Relaxed structures: F-43m GaSb(110) on F-43m AlSb(110)

1 cell of GaSb(110) on 1 of AlSb(110), with [1-10] along [1-10]; the film is strained by +0.9% and +0.9% in the plane and −0.5% along its normal. The learned potential PET-MAD placed the film on the substrate, for up to three pairs of terminations. DFT then relaxed up to 6 Å on each side of the interface, with the rest of the substrate held and the rest of the film rigid, and the same atoms of each slab alone.

The interface (11 Al, 11 Ga and 22 Sb atoms), relaxed in r2SCAN+rVV10:
44
Lattice="4.3594 0 0 0 6.1652 0 0 0 60.48" pbc="T T F"
Sb 2.175 1.735 7.281
Al 4.353 0.486 8.091
Al 2.182 3.056 9.609
Sb 0.002 4.606 9.747
Al 4.359 0.02 11.907
Sb 2.181 1.57 11.861
Al 2.18 3.083 14.064
Sb 0 4.624 14.064
Al 0 0 16.244
Sb 2.18 1.541 16.244
Al 2.18 3.083 18.423
Sb 0 4.624 18.423
Al 0 0 20.603
Sb 2.18 1.541 20.603
Al 2.18 3.083 22.783
Sb 0 4.624 22.783
Al 4.346 0 24.951
Sb 2.168 1.537 24.956
Al 2.158 3.083 27.122
Sb 4.339 4.62 27.125
Sb 2.149 1.53 29.293
Al 4.328 6.16 29.291
Ga 2.142 3.063 31.457
Sb 4.322 4.594 31.451
Sb 2.135 1.5 33.602
Ga 4.314 6.135 33.6
Ga 2.127 3.049 35.745
Sb 4.306 4.578 35.748
Sb 2.117 1.494 37.892
Ga 4.297 6.129 37.892
Ga 2.117 3.047 40.043
Sb 4.296 4.577 40.042
Sb 2.117 1.494 42.193
Ga 4.297 6.129 42.193
Ga 2.117 3.047 44.343
Sb 4.296 4.577 44.343
Sb 2.117 1.494 46.493
Ga 4.297 6.129 46.493
Ga 2.12 3.06 48.63
Sb 4.299 4.598 48.66
Sb 2.118 1.473 50.764
Ga 4.301 6.098 50.881
Ga 2.114 3.496 52.43
Sb 4.293 4.774 53.199

The strained slab of F-43m GaSb(110) alone (11 Ga and 11 Sb atoms), relaxed in r2SCAN+rVV10:
22
Lattice="4.3594 0 0 0 6.1652 0 0 0 35.84" pbc="T T F"
Sb 4.29 4.778 6.913
Ga 2.108 3.502 7.681
Ga 4.301 6.102 9.23
Sb 2.121 1.476 9.343
Ga 2.12 3.058 11.482
Sb 4.3 4.599 11.452
Sb 2.117 1.494 13.62
Ga 4.297 6.129 13.62
Ga 2.117 3.047 15.771
Sb 4.296 4.577 15.77
Sb 2.117 1.494 17.921
Ga 4.297 6.129 17.921
Ga 2.117 3.047 20.071
Sb 4.296 4.577 20.071
Sb 2.117 1.494 22.221
Ga 4.297 6.129 22.221
Ga 2.12 3.06 24.358
Sb 4.299 4.598 24.388
Sb 2.118 1.473 26.492
Ga 4.301 6.098 26.609
Ga 2.114 3.496 28.157
Sb 4.293 4.774 28.927
